Relaxed structures: amorphous SiO2/HfO2 with an oxide layer of 75% Yb and 25% Nd

Each slab has the added oxide between SiO2 below and HfO2 above. Learned potentials melted, quenched and relaxed it. DFT then relaxed only its middle, for up to 12 steps.

A slab (Hf24Nd2O108Si24Yb6), relaxed in r2SCAN:
164
Lattice="10.5 0 0 0 10.5 0 0 0 29" pbc="T T F"
O 2.996 5.014 5.084
O 5.246 6.572 5.425
O 5.366 3.873 5.485
Si 4.455 5.193 5.787
O 0.257 4.085 6.049
O 7.318 8.254 6.02
O 7.016 1.911 6.224
Si 1.819 4.564 6.152
O 10.146 8.079 6.374
Si 5.887 7.631 6.51
O 3.101 0.407 6.605
Si 5.922 2.995 6.745
O 2.465 3.141 6.673
O 1.563 6.036 6.815
O 4.772 8.794 6.763
Si 8.675 8.676 6.857
O 8.685 10.321 6.906
O 2.119 8.527 7.191
Si 8.118 1.306 7.258
Si 0.922 7.451 7.254
Si 3.418 9.474 7.338
Si 3.167 1.871 7.353
O 9.255 2.443 7.369
O 4.248 5.209 7.445
O 4.739 2.2 7.501
Si 10.026 3.853 7.502
O 6.521 4.073 7.836
O 9.201 5.213 7.902
O 6.17 6.789 7.883
O 8.483 7.932 8.283
Si 5.619 5.339 8.355
O 7.323 1.287 8.672
O 0.644 3.569 8.656
O 0.328 7.123 8.748
O 2.486 1.594 8.809
Si 9.276 6.598 8.801
O 3.622 9.763 8.941
Si 1.563 2.664 9.7
O 5.233 5.552 9.926
O 9.358 0.214 10.073
Si 8.026 1.145 10.121
O 8.821 6.195 10.294
Si 3.095 9.256 10.357
O 1.492 9.552 10.428
O 2.262 3.757 10.622
O 3.635 7.713 10.645
O 0.76 1.637 10.687
O 8.097 2.714 10.67
Si 0.294 0.096 10.939
Si 4.583 6.461 11.143
O 7.021 0.438 11.191
O 3.901 10.198 11.416
Si 9.538 5.964 11.735
O 0.534 6.38 11.875
O 5.903 7.128 11.985
Si 8.054 3.483 12.098
O 9.407 4.359 12.17
Yb 1.902 4.852 12.322
O 3.885 5.566 12.272
O 10.483 10.092 12.426
O 6.878 4.616 12.52
Si 3.88 0.678 12.678
Si 6.746 0.98 12.668
O 2.65 1.686 12.719
O 5.243 1.626 12.757
O 8.504 6.727 12.776
Si 6.952 6.235 12.886
O 7.746 2.216 13.129
O 6.889 10.31 13.759
O 1.279 3.539 13.902
O 3.945 10.181 13.961
Yb 0.685 9.086 14.144
Si 1.944 2.118 14.16
O 1.954 7.37 14.233
Yb 5.516 8.688 14.226
O 6.585 6.682 14.404
O 1.279 0.699 14.702
Nd 5.196 3.616 14.966
O 3.218 2.251 15.212
O 7.515 3.821 15.437
O 9.57 8.92 15.671
Nd 7.817 0.644 15.82
Yb 3.019 0.14 15.946
Yb 8.154 7.248 15.931
Yb 2.814 7.068 16.033
O 4.299 8.664 15.961
O 6.823 8.96 15.972
O 5.72 1.758 16.134
O 9.674 2.383 16.215
Si 8.873 3.809 16.232
O 9.608 5.311 16.159
O 4.438 5.453 16.206
O 1.636 8.93 16.321
Hf 0.107 9.202 17.535
O 6.69 6.95 17.601
Hf 5.577 8.854 17.594
O 1.264 0.551 17.681
O 3.994 0.166 17.916
O 6.599 0.21 17.852
O 9.218 0.241 17.89
O 8.884 3.837 17.946
O 9.319 7.407 17.897
O 3.865 3.508 17.971
O 6.287 3.758 17.951
O 1.531 6.551 17.987
Hf 5.288 1.906 18.134
Hf 5.064 5.392 18.113
Hf 10.312 5.553 18.09
O 4.172 7.339 18.15
Hf 10.443 2.018 18.267
O 0.956 3.889 18.367
O 1.376 8.948 19.197
Hf 2.559 0.179 19.417
Hf 7.82 7.255 19.445
O 6.607 8.848 19.439
Hf 7.844 0.117 19.475
Hf 2.626 3.497 19.484
Hf 7.59 3.75 19.514
Hf 2.716 7.416 19.489
O 1.39 1.865 19.747
O 6.655 1.933 19.66
O 6.6 5.54 19.721
O 3.606 5.415 19.818
O 3.912 1.883 19.921
O 9.166 1.98 19.87
O 9.269 5.536 19.864
O 9.069 8.991 19.974
O 3.777 9.052 20.025
O 2.695 0.232 21.582
O 7.945 0.232 21.571
O 2.696 3.71 21.58
O 7.946 3.709 21.572
O 2.708 7.22 21.577
O 7.959 7.22 21.567
O 5.223 0.222 21.776
O 10.476 0.223 21.777
O 5.225 3.716 21.776
O 10.476 3.716 21.778
O 5.234 7.22 21.765
O 10.486 7.219 21.768
Hf 4.107 1.97 22.068
Hf 9.359 1.968 22.061
Hf 4.12 5.468 22.058
Hf 9.372 5.467 22.054
Hf 4.119 8.97 22.06
Hf 9.372 8.969 22.052
Hf 1.449 0.22 23.168
Hf 6.702 0.221 23.16
Hf 1.451 3.715 23.167
Hf 6.702 3.715 23.16
Hf 1.457 7.218 23.161
Hf 6.709 7.219 23.152
O 2.745 1.971 23.549
O 7.996 1.97 23.54
O 2.753 5.468 23.531
O 8.004 5.468 23.523
O 2.753 8.971 23.532
O 8.004 8.972 23.521
O 0.302 1.968 23.59
O 5.554 1.97 23.589
O 0.312 5.472 23.585
O 5.564 5.473 23.581
O 0.312 8.966 23.584
O 5.565 8.967 23.582

A slab (Hf24Nd2O108Si24Yb6), relaxed in r2SCAN:
164
Lattice="10.5 0 0 0 10.5 0 0 0 29" pbc="T T F"
O 10.183 8.895 5.042
O 0.717 1.18 5.266
O 9.416 6.224 5.314
O 10.373 3.712 5.391
O 7.665 4.291 5.663
Si 0.645 10.102 5.737
O 4.187 0.811 5.76
O 5.076 3.48 5.805
Si 9.2 7.764 5.808
O 2.51 2.918 5.942
O 7.568 8.087 5.862
O 2.205 9.547 5.893
Si 9.216 4.729 5.967
Si 0.905 2.618 6.068
O 4.89 8.663 6.215
Si 3.995 2.358 6.334
Si 6.223 4.49 6.411
O 5.842 6.102 6.373
Si 3.746 9.859 6.434
Si 6.169 7.696 6.671
O 10.27 10.38 7.071
O 9.73 7.758 7.343
O 9.373 4.705 7.597
O 0.59 2.769 7.688
O 6.368 3.982 7.939
O 4.166 2.169 7.954
Si 9.988 9.17 8.085
O 3.679 10.112 8.054
O 6.127 0.39 8.236
O 6.428 7.874 8.294
Si 10.389 3.931 8.61
Si 4.596 0.791 8.717
O 0.977 9.071 8.705
Si 6.924 9.409 8.827
O 8.571 9.499 8.762
O 9.241 3.194 9.543
Yb 7.246 3.186 9.567
O 0.793 4.728 9.687
O 2.698 7.342 9.988
Si 1.731 8.695 10.097
O 4.744 1.292 10.28
O 6.445 9.37 10.372
O 2.744 9.888 10.472
O 0.596 8.37 11.192
O 5.626 3.675 11.311
Si 0.675 4.744 11.333
O 8.069 7.433 11.267
O 4.608 6.042 11.37
Si 3.108 6.714 11.417
O 7.042 1.688 11.474
Si 5.406 2.06 11.587
Si 7.268 8.796 11.659
O 9.696 5.317 11.776
O 1.946 5.619 11.866
O 0.892 3.239 11.954
O 8.406 9.972 11.982
Si 5.473 5.054 12.338
Yb 3.398 10.324 12.311
Si 8.516 6.298 12.361
O 1.325 0.563 12.555
Si 8.024 0.926 12.614
O 7.077 5.448 12.557
O 3.184 7.881 12.569
O 4.505 1.661 12.822
O 9.415 1.717 12.899
Si 0.562 1.963 12.915
O 6.361 8.692 12.966
Yb 0.573 8.908 13.205
O 4.574 4.75 13.648
O 9.13 7.149 13.634
O 7.127 0.806 13.934
O 2.906 9.671 14.305
O 0.93 2.28 14.473
O 9.627 9.754 14.483
O 1.24 7.547 14.734
Yb 7.702 8.891 14.71
Nd 3.596 7.441 14.803
O 9.603 4.74 14.981
Nd 3.07 3.449 15.121
O 5.952 7.064 15.315
Hf 10.313 6.488 15.534
Yb 9.844 0.995 15.575
O 3.925 1.262 15.626
Si 2.973 10.446 15.737
Yb 6.316 1.706 15.768
O 8.292 2.542 15.802
O 1.547 5.125 15.916
O 1.407 0.106 16.246
Si 8.866 3.987 16.201
O 8.326 7.355 16.219
O 7.817 10.425 16.275
O 5.12 3.72 16.418
Si 6.979 6.418 16.377
O 7.562 4.903 16.477
O 3.765 9.293 16.642
O 9.945 3.756 17.457
O 10.41 6.451 17.592
O 2.843 3.561 17.743
O 3.076 6.132 17.841
O 6.098 6.31 17.795
O 6.149 1.115 17.871
O 9.843 1.056 17.863
Hf 1.212 4.888 17.931
Hf 4.601 4.763 18.014
O 6.402 9.005 18.047
O 9.892 9.034 18.104
O 2.926 0.741 18.207
Hf 8.154 10.059 18.243
Hf 4.709 10.11 18.328
Hf 1.03 10.284 18.258
O 1.694 8.674 19.123
O 7.997 3.339 19.304
Hf 2.839 2.291 19.426
Hf 9.758 2.437 19.363
O 4.74 3.348 19.427
Hf 9.777 7.344 19.373
Hf 6.426 2.222 19.543
O 1.049 3.409 19.458
Hf 2.964 7.26 19.517
Hf 6.432 7.464 19.465
O 4.529 8.551 19.561
O 8.134 8.593 19.713
O 1.143 6.114 19.847
O 8.102 0.848 19.878
O 1.056 0.929 19.923
O 4.701 6.019 19.927
O 8.195 6.176 19.852
O 4.704 0.836 19.989
O 2.894 2.026 21.554
O 6.393 2.024 21.555
O 9.899 2.029 21.556
O 2.892 7.276 21.553
O 6.396 7.273 21.551
O 9.904 7.278 21.554
O 6.392 4.746 21.748
O 9.894 4.749 21.747
O 6.394 9.996 21.748
O 2.89 4.749 21.751
O 2.895 9.999 21.754
O 9.896 9.999 21.753
Hf 1.145 0.614 22.041
Hf 4.643 0.612 22.039
Hf 8.143 0.611 22.04
Hf 1.143 5.866 22.037
Hf 4.641 5.861 22.033
Hf 8.142 5.861 22.035
Hf 2.889 3.276 23.14
Hf 6.39 3.275 23.139
Hf 9.893 3.278 23.14
Hf 2.894 8.525 23.14
Hf 6.394 8.522 23.137
Hf 9.896 8.527 23.142
O 1.143 1.984 23.513
O 4.641 1.979 23.513
O 8.139 1.98 23.511
O 1.143 7.232 23.513
O 4.645 7.228 23.506
O 8.144 7.229 23.506
O 1.139 4.426 23.566
O 4.642 4.421 23.561
O 8.142 4.422 23.562
O 1.145 9.675 23.57
O 4.645 9.669 23.564
O 8.142 9.671 23.565

A slab (Hf24Nd2O108Si24Yb6), relaxed in r2SCAN:
164
Lattice="10.5 0 0 0 10.5 0 0 0 29" pbc="T T F"
O 1.71 0.561 5.142
O 2.025 3.406 5.27
O 2.77 6.049 5.532
O 9.518 6.581 5.522
O 8.828 3.955 5.581
O 4.935 7.755 5.645
O 2.35 8.626 5.65
O 10.242 9.147 5.616
Si 1.447 2 5.863
O 10.325 1.927 5.986
Si 1.227 9.735 5.985
O 7.623 1.511 6.091
Si 3.375 7.465 6.101
Si 2.111 4.739 6.246
O 7.717 8.217 6.197
Si 9.323 7.994 6.304
Si 8.882 2.516 6.358
Si 9.522 5.212 6.365
Si 6.15 8.318 6.617
O 0.576 4.932 6.744
O 5.924 9.937 6.709
Si 6.875 0.625 7.257
O 2.175 1.933 7.32
O 3.033 4.495 7.541
O 1.116 10.161 7.575
O 8.635 5.38 7.732
O 3.365 7.484 7.726
O 9.944 7.774 7.81
O 8.842 2.826 7.956
O 5.944 7.46 7.996
O 8.086 10.448 8.102
O 5.98 1.523 8.249
Si 1.67 0.915 8.473
Si 8.258 4.146 8.707
Si 4.543 7.228 8.815
O 0.07 1.179 8.943
O 6.67 3.954 8.931
Si 3.439 4.397 9.084
Si 9.225 0.307 9.298
Si 5.846 2.62 9.404
O 4.334 3.111 9.377
Si 9.465 7.809 9.393
O 4.357 5.732 9.459
O 7.988 7.264 9.599
O 9.747 9.348 9.847
O 2.354 1.322 9.908
O 2.149 4.072 10.014
O 4.561 8.261 10.009
O 8.982 4.294 10.142
O 10.371 6.991 10.515
O 8.589 0.947 10.606
O 6.315 2.178 10.862
Si 2.034 2.662 10.878
Yb 6.776 6.315 10.962
O 0.418 2.639 11.327
Si 9.711 3.722 11.478
Si 4.579 8.631 11.598
O 4.376 10.183 11.829
O 6.451 4.514 11.995
Si 9.87 6.607 12.016
Si 6.885 3 12.148
O 5.985 7.92 12.106
O 2.897 2.733 12.214
O 8.564 2.918 12.331
O 10.259 5.026 12.261
O 8.287 6.836 12.319
O 3.394 7.87 12.376
Nd 9.473 0.537 12.584
O 0.118 7.502 13.159
O 6.461 2.121 13.437
Yb 3.161 10.193 13.53
O 8.041 9.677 13.72
O 1.412 1.024 13.882
Hf 6.984 7.925 14.013
Yb 2.94 3.034 14.282
Yb 3.655 7.173 14.307
O 5.145 8.87 14.402
O 5.759 6.244 14.541
O 4.189 1.17 14.612
Si 10.095 7.539 14.714
Si 5.67 1.842 14.813
O 9.573 1.343 14.906
O 3.139 5.108 15.049
O 8.637 6.902 14.963
O 2.507 8.783 14.98
Si 0.677 1.421 15.336
O 10.107 9.072 15.292
O 5.153 3.277 15.38
O 1.248 2.957 15.626
O 0.706 6.832 15.662
O 6.545 0.876 15.763
Hf 8.4 10.362 15.783
Hf 5.081 5.173 16.044
O 7.231 8.677 16.106
Yb 5.188 9.431 16.436
O 1.063 0.371 16.489
Hf 1.409 8.838 16.619
O 4.532 7.185 16.653
Yb 1.47 5.206 16.806
O 6.628 5.034 17.3
Nd 8.431 7.018 17.545
O 3.168 9.635 17.496
O 8.972 0.366 17.583
O 3.487 4.789 17.739
O 9.947 5.064 17.742
O 2.073 7.095 17.843
O 10.319 8.505 17.924
O 6.217 10.237 18.25
Hf 3.897 6.986 18.549
O 2.937 1.928 18.633
O 6.211 7.074 18.761
O 7.93 3.154 19.145
Hf 9.694 9.921 19.139
Hf 3.04 0.045 19.224
O 5.31 3.181 19.242
Hf 6.464 4.864 19.235
Hf 6.552 1.55 19.268
Hf 3.223 3.65 19.425
Hf 9.69 4.164 19.419
O 8.279 8.502 19.43
O 1.258 4.262 19.619
O 4.272 8.638 19.595
Hf 6.34 8.817 19.727
O 1.117 0.04 19.832
O 4.554 5.519 19.933
O 8.31 5.596 19.873
O 8.082 0.515 20.019
O 4.834 0.65 20.036
O 2.941 1.963 21.532
O 6.441 1.97 21.538
O 9.935 1.967 21.526
O 2.949 7.211 21.528
O 6.456 7.218 21.532
O 9.94 7.213 21.523
O 2.946 4.684 21.728
O 6.445 4.691 21.735
O 9.945 4.685 21.724
O 2.948 9.936 21.72
O 6.446 9.94 21.727
O 9.943 9.939 21.717
Hf 1.194 0.551 22.006
Hf 4.696 0.554 22.018
Hf 8.194 0.558 22.012
Hf 1.195 5.798 22.01
Hf 4.696 5.802 22.017
Hf 8.198 5.806 22.014
Hf 2.942 3.213 23.12
Hf 6.443 3.22 23.124
Hf 9.941 3.214 23.116
Hf 2.947 8.465 23.11
Hf 6.451 8.468 23.116
Hf 9.946 8.467 23.106
O 1.186 1.917 23.481
O 4.689 1.92 23.494
O 8.194 1.925 23.49
O 1.193 4.361 23.544
O 4.69 4.363 23.548
O 8.195 4.368 23.545
O 1.195 7.17 23.476
O 4.701 7.171 23.487
O 8.206 7.174 23.489
O 1.197 9.611 23.531
O 4.696 9.611 23.54
O 8.199 9.618 23.538

A slab (Hf24Nd2O108Si24Yb6), relaxed in r2SCAN:
164
Lattice="10.5 0 0 0 10.5 0 0 0 29" pbc="T T F"
O 8.546 9.016 5.154
O 9.991 1.163 5.351
O 8.214 6.169 5.384
O 1.482 3.083 5.779
O 9.409 3.753 5.797
Si 7.879 7.685 5.918
Si 9.007 10.452 5.906
O 6.736 4.058 5.98
O 7.59 0.715 6.122
Si 10.462 2.546 6.14
O 2.165 5.665 6.063
O 6.249 7.796 6.073
Si 8.198 4.75 6.227
O 4.088 3.887 6.4
O 3.49 7.952 6.366
Si 2.477 4.132 6.547
O 5.176 10.099 6.589
Si 4.969 8.501 6.811
Si 5.566 3.624 7.028
Si 2.273 7.023 6.961
O 0.841 7.789 7.01
Si 6.334 0.602 7.141
O 9.816 9.944 7.231
O 5.664 2.043 7.341
O 8.616 7.689 7.355
O 10.492 2.224 7.723
Si 10.016 8.405 7.732
O 8.33 4.993 7.843
O 2.137 4.033 8.132
O 5.89 4.426 8.427
O 4.992 8.235 8.4
O 6.987 0.029 8.506
O 2.608 6.528 8.486
Si 7.31 4.896 9.107
Si 0.062 1.741 9.269
Si 2.563 5.131 9.293
O 10.363 8.405 9.292
O 2.504 9.07 9.262
O 0.781 0.34 9.51
Si 4.05 8.849 9.594
O 7.259 6.34 9.849
O 9.114 1.579 10.007
Si 1.052 9.313 9.976
O 4.793 10.248 9.977
Si 6.407 10.378 10.003
O 0.857 2.807 10.169
O 7.669 3.745 10.213
O 3.813 4.779 10.2
O 1.337 5.353 10.404
O 7.101 9.025 10.608
O 6.736 1.221 10.832
Si 7.964 2.306 10.9
O 4.111 7.945 10.93
Si 7.383 7.449 11.028
Si 0.913 4.003 11.223
O 0.89 9.012 11.531
O 8.802 7.506 11.747
O 10.04 4.375 11.969
O 6.202 7.079 12.121
Si 4.869 7.995 12.35
O 1.942 3.647 12.445
Nd 3.983 4.851 12.421
O 8.337 2.256 12.497
Nd 9.625 9.884 12.695
Yb 10.242 6.402 12.754
O 5.827 3.767 12.891
O 5.271 9.456 12.917
O 3.933 7.207 13.392
O 0.394 0.843 13.472
Yb 0.176 2.859 13.783
Hf 6.979 2.821 14.002
O 8.527 6.144 14.187
O 0.008 8.188 14.174
O 6.146 1.036 14.279
Si 6.025 9.938 14.296
O 0.307 5.046 14.424
O 7.488 9.246 14.439
O 8.672 3.601 14.934
O 3.906 5.081 14.929
Si 9.355 5.074 15.117
Yb 3.985 7.149 15.503
O 4.981 9.505 15.526
Yb 8.037 7.605 15.646
Si 0.759 8.311 15.598
O 0.652 2.539 15.822
O 5.91 3.311 15.757
Yb 3.337 0.596 15.912
Si 4.389 3.934 15.919
O 3.42 2.658 15.976
O 6.062 6.634 16.008
O 1.649 6.97 15.971
O 1.728 9.591 15.968
O 9.478 5.852 16.555
O 10.053 8.554 16.745
O 4.585 4.61 17.459
O 4.688 0.773 17.616
Hf 0.966 2.695 17.642
O 2.164 0.899 17.738
O 2.014 4.553 17.703
O 4.499 7.947 17.69
O 7.238 0.699 17.782
Hf 0.723 6.092 17.77
O 7.248 8.029 17.78
Yb 6.141 2.625 17.871
O 7.177 4.578 17.913
Hf 5.942 6.206 17.975
Hf 5.81 9.641 18.074
Hf 0.777 9.838 18.06
O 10.163 1.173 18.248
O 1.59 7.933 18.272
O 10.117 3.977 18.409
O 9.713 6.419 19.151
Hf 8.521 0.782 19.286
Hf 3.435 1.013 19.349
Hf 3.323 4.446 19.282
Hf 8.543 4.606 19.316
O 9.706 9.513 19.338
O 4.586 2.741 19.37
Hf 3.261 7.876 19.353
Hf 8.493 7.951 19.384
O 4.494 6.157 19.466
O 4.494 9.666 19.572
O 2.056 2.684 19.729
O 7.641 2.659 19.673
O 1.984 6.07 19.794
O 7.209 6.29 19.799
O 7.162 9.664 19.799
O 1.973 9.85 19.781
O 3.163 0.941 21.424
O 8.415 0.944 21.433
O 3.162 4.445 21.425
O 8.412 4.447 21.433
O 3.164 7.944 21.424
O 8.414 7.942 21.431
O 0.635 0.949 21.623
O 5.887 0.951 21.623
O 0.634 4.448 21.621
O 5.886 4.45 21.624
O 0.636 7.947 21.622
O 5.888 7.95 21.625
Hf 1.749 2.699 21.908
Hf 7.001 2.699 21.915
Hf 1.75 6.198 21.909
Hf 7.002 6.199 21.917
Hf 1.751 9.698 21.909
Hf 7.003 9.699 21.916
Hf 4.414 0.947 23.009
Hf 9.667 0.948 23.016
Hf 4.415 4.448 23.01
Hf 9.667 4.447 23.015
Hf 4.415 7.948 23.01
Hf 9.667 7.947 23.015
O 0.313 2.699 23.436
O 3.12 2.696 23.379
O 5.561 2.698 23.437
O 8.371 2.699 23.388
O 0.314 6.197 23.435
O 3.121 6.199 23.38
O 5.561 6.198 23.438
O 8.372 6.2 23.391
O 0.313 9.699 23.435
O 3.121 9.696 23.382
O 5.561 9.7 23.437
O 8.373 9.695 23.39

A slab (Hf24Nd2O108Si24Yb6), relaxed in r2SCAN:
164
Lattice="10.5 0 0 0 10.5 0 0 0 29" pbc="T T F"
O 1.194 2.421 5.089
O 9.444 0.815 5.448
O 3.773 2.955 5.514
O 1.853 4.984 5.471
O 1.628 7.661 5.566
O 5.391 8.342 5.722
O 7.312 9.922 5.747
Si 2.246 3.444 5.806
O 3.962 6.274 5.792
O 5.031 0.62 5.862
Si 0.433 1.247 5.91
O 1.341 10.381 5.867
O 9.752 8.802 6.037
Si 2.404 6.354 6.161
O 6.418 5.698 6.293
Si 0.856 8.887 6.305
Si 5.823 9.786 6.336
Si 8.786 10.09 6.3
Si 4.861 2.137 6.421
O 6.269 3.005 6.433
Si 5.295 6.881 6.436
Si 6.443 4.4 7.285
O 0.125 1.775 7.414
O 2.088 3.343 7.405
O 2.34 6.485 7.79
O 1.108 8.76 7.902
O 8.699 10.322 7.915
O 4.353 1.982 7.972
O 5.27 7.155 8.038
O 5.719 9.681 7.965
O 5.158 4.375 8.281
O 7.704 4.504 8.316
Si 0.986 2.712 8.394
Si 1.553 7.498 8.804
Si 5.941 8.342 8.893
O 0.121 3.906 9.041
Si 4.506 3.154 9.107
O 7.532 8.186 9.102
Si 8.491 9.526 9.326
Si 8.963 4.211 9.437
O 1.496 1.716 9.54
O 0.527 6.576 9.579
O 3.174 3.907 9.777
O 2.515 8.068 9.989
O 9.814 9.166 10.103
O 5.067 8.607 10.222
O 5.339 2.536 10.31
O 7.544 10.434 10.335
O 8.435 3.028 10.448
O 3.127 0.041 10.646
O 9.192 5.341 10.61
Si 3.584 8.979 10.754
Si 1.914 1.072 10.94
Si 0.145 5.986 11.033
Si 2.737 4.036 11.319
O 1.265 4.761 11.526
O 2.513 2.401 11.796
Si 7.244 0.036 11.898
O 0.759 0.567 11.916
Si 8.044 3.157 12.024
Yb 10.2 9.148 12.15
O 0.062 7.062 12.188
O 7.416 1.62 12.334
Yb 5.187 2.628 12.315
O 5.666 10.33 12.302
O 3.847 4.343 12.432
O 3.629 8.675 12.359
O 6.791 4.029 12.566
O 8.257 9.803 12.929
Si 5.013 9.02 13.145
O 9.18 3.116 13.171
O 6.084 7.855 13.309
Nd 0.879 2.852 13.606
O 0.486 9.294 14.2
O 5.917 1.986 14.345
O 2.257 1.069 14.485
Hf 7.971 1.603 14.69
O 4.841 9.59 14.678
O 10.167 1.21 14.862
Si 0.957 0.165 14.951
Nd 5.977 4.496 15.177
Yb 6.821 8.486 15.194
Yb 4.299 1.051 15.372
O 10.074 5.884 15.544
O 1.541 3.885 15.571
O 7.513 0.1 15.877
O 7.775 3.121 15.894
O 6.771 6.499 15.877
Yb 0.101 7.977 15.881
O 4.161 3.191 15.976
Si 0.913 5.269 16.128
O 1.906 6.582 16.199
O 1.381 10.018 16.37
O 8.575 8.322 16.579
O 3.881 0.992 17.445
Hf 2.84 3.199 17.424
O 6.143 4.899 17.737
O 6.121 8.543 17.651
O 0.934 4.868 17.767
Hf 7.392 6.74 17.816
O 3.456 5.083 17.89
O 0.777 8.2 17.935
O 3.402 8.435 17.929
Hf 7.606 9.964 17.949
O 6.666 1.329 18.033
O 1.462 1.659 17.951
Yb 7.557 3.321 18.073
Hf 2.433 10.216 18.118
Hf 2.328 6.743 18.268
O 8.721 5.374 18.432
O 9.382 0.013 18.773
O 8.38 8.15 19.041
O 3.947 3.016 19.132
O 9.297 2.961 19.153
Hf 5.141 1.362 19.347
Hf 0.134 1.551 19.41
Hf 10.315 4.764 19.437
Hf 4.918 4.935 19.36
Hf 4.933 8.438 19.385
Hf 10.178 8.638 19.463
O 3.89 10.238 19.642
O 3.771 6.716 19.732
O 6.281 6.669 19.694
O 6.437 10.065 19.828
O 1.169 10.183 19.838
O 6.321 3.237 19.898
O 0.872 6.625 19.854
O 1.155 3.274 19.964
O 5.179 1.438 21.512
O 10.429 1.44 21.511
O 5.178 4.941 21.511
O 10.427 4.941 21.509
O 5.177 8.439 21.51
O 10.428 8.442 21.509
O 2.457 1.432 21.707
O 7.706 1.434 21.708
O 2.456 4.931 21.706
O 7.707 4.932 21.709
O 2.456 8.433 21.706
O 7.706 8.433 21.706
Hf 1.344 3.183 21.995
Hf 6.594 3.184 21.996
Hf 1.344 6.683 21.993
Hf 6.593 6.683 21.995
Hf 1.343 10.183 21.995
Hf 6.593 10.182 21.994
Hf 3.929 1.432 23.097
Hf 9.18 1.433 23.096
Hf 3.928 4.932 23.096
Hf 9.18 4.933 23.095
Hf 3.929 8.431 23.095
Hf 9.179 8.432 23.095
O 2.783 3.181 23.521
O 5.224 3.187 23.468
O 8.034 3.183 23.523
O 10.475 3.188 23.465
O 2.784 6.681 23.519
O 5.224 6.687 23.468
O 8.035 6.683 23.52
O 10.475 6.688 23.466
O 2.784 10.182 23.521
O 5.225 10.184 23.467
O 8.034 10.183 23.519
O 10.475 10.188 23.468

A slab (Hf24Nd2O108Si24Yb6), relaxed in r2SCAN:
164
Lattice="10.5 0 0 0 10.5 0 0 0 29" pbc="T T F"
O 4.05 3.231 5.15
O 6.595 4.036 5.222
O 1.349 4.02 5.402
O 7.47 6.649 5.413
O 6.12 1.372 5.559
O 3.249 5.728 5.632
O 5.039 7.69 5.568
Si 5.555 2.891 5.734
O 9.084 4.483 5.821
O 6.96 9.418 5.769
Si 2.902 4.169 5.882
Si 7.578 5.099 5.987
Si 6.583 7.89 6.049
O 8.576 0.774 6.241
Si 0.034 3.964 6.387
Si 3.808 7.034 6.397
Si 7.029 0.372 6.495
O 2.605 8.134 6.506
O 0.534 10.145 6.738
O 0.008 2.388 6.774
Si 9.966 0.881 7.051
O 5.448 2.96 7.341
Si 1.488 8.949 7.392
O 2.979 3.756 7.473
O 6.995 5.216 7.522
O 0.316 5.029 7.578
O 6.71 7.757 7.673
O 4.504 6.445 7.771
O 0.514 7.755 7.948
O 6.599 0.377 8.12
Si 6.077 6.374 8.24
Si 4.164 3.02 8.298
O 2.411 9.719 8.478
O 9.461 0.794 8.581
Si 0.559 6.25 8.589
O 3.743 1.508 8.706
Si 2.704 0.495 9.422
O 1.268 1.212 9.468
O 7.299 2.642 9.526
O 9.704 6.218 9.504
Si 6.916 1.016 9.578
O 1.827 6.144 9.595
O 4.709 3.714 9.684
O 6.233 6.247 9.838
Si 10.328 0.72 9.971
Si 5.977 2.99 10.454
O 7.853 8.164 10.517
O 10.126 9.669 10.47
O 7.771 0.167 10.626
O 5.612 1.363 10.578
O 3.139 0.007 10.886
Si 9.753 5.685 11.013
O 10.206 4.177 11.055
Si 7.045 6.907 11.076
O 9.973 1.673 11.22
Si 1.988 6.549 11.171
Si 8.657 9.417 11.168
O 2.708 7.97 11.421
O 8.248 5.857 11.641
O 1.921 2.809 11.676
Si 0.356 2.903 11.838
O 0.403 6.609 11.794
O 6.107 3.62 11.896
O 2.927 5.555 11.967
Si 2.895 9.483 12.138
O 6.129 6.982 12.384
Yb 3.657 3.598 12.576
O 8.716 9.297 12.745
O 4.279 9.297 12.971
O 1.576 9.668 13.014
O 10.415 3.118 13.396
Yb 6.819 5.048 13.362
Yb 4.062 6.951 13.422
Nd 5.987 0.476 13.629
O 4.787 4.995 13.74
O 4.441 2.038 13.838
Nd 10.495 8.294 13.889
O 2.135 6.767 14.412
O 2.309 3.305 14.56
Si 0.703 3.3 14.79
O 8.35 7.169 14.82
O 7.957 1.278 14.973
O 7.913 4.413 14.985
O 0.471 4.813 15.418
O 5.903 9.668 15.404
O 4.992 7.035 15.461
Hf 3.876 2.642 15.727
Si 1.567 6.064 15.734
Hf 6.782 7.919 15.71
O 10.131 9.573 15.764
O 0.133 2.24 15.86
O 5.458 1.503 16.09
Hf 9.356 0.812 16.242
O 0.35 7.078 16.159
Yb 7.086 2.993 16.255
O 5.158 4.066 16.291
Yb 9.014 5.688 16.434
O 2.681 5.557 16.838
Hf 4.931 5.885 17.148
O 6.902 6.42 17.128
O 2.853 1.843 17.253
Hf 5.937 0.079 17.356
O 7.159 8.985 17.377
Hf 0.099 8.617 17.549
O 7.75 1.228 17.61
O 8.166 4.11 17.642
O 1.948 8.214 17.956
O 9.124 7.506 18.172
O 4.33 9.836 18.237
O 9.983 10.478 18.195
O 0.056 5.081 18.497
O 5.115 7.326 18.696
Yb 2.064 4.617 18.821
O 4.571 4.619 18.761
O 5.143 1.672 18.931
Hf 3.261 0.951 19.002
Hf 7.311 7.741 19.04
Hf 3.334 8.1 19.336
Hf 8.716 0.998 19.434
Hf 9.004 4.298 19.404
O 9.918 2.519 19.464
O 2.875 2.777 19.908
O 7.663 5.979 19.93
O 2.514 6.304 19.919
O 7.594 9.663 19.871
O 7.303 2.783 19.979
Hf 5.12 3.348 20.008
O 2.448 9.833 19.975
O 8.992 7.924 21.547
O 3.748 0.928 21.558
O 8.996 0.929 21.552
O 3.745 4.424 21.559
O 8.995 4.426 21.554
O 3.743 7.923 21.553
O 6.465 0.924 21.749
O 1.211 7.926 21.742
O 6.463 7.924 21.741
O 1.218 0.927 21.752
O 1.215 4.425 21.753
O 6.464 4.423 21.752
Hf 2.332 2.677 22.043
Hf 7.58 2.674 22.036
Hf 2.329 6.177 22.037
Hf 7.579 6.175 22.031
Hf 2.329 9.674 22.034
Hf 7.579 9.674 22.029
Hf 4.993 0.922 23.143
Hf 10.242 0.924 23.14
Hf 4.992 4.423 23.144
Hf 10.24 4.425 23.142
Hf 4.992 7.922 23.137
Hf 10.24 7.925 23.134
O 3.694 2.678 23.523
O 8.943 2.677 23.514
O 3.693 6.178 23.514
O 8.941 6.18 23.51
O 3.695 9.673 23.509
O 8.944 9.676 23.504
O 0.885 2.675 23.567
O 6.137 2.671 23.563
O 0.884 6.178 23.561
O 6.137 6.176 23.558
O 0.886 9.672 23.559
O 6.138 9.67 23.559
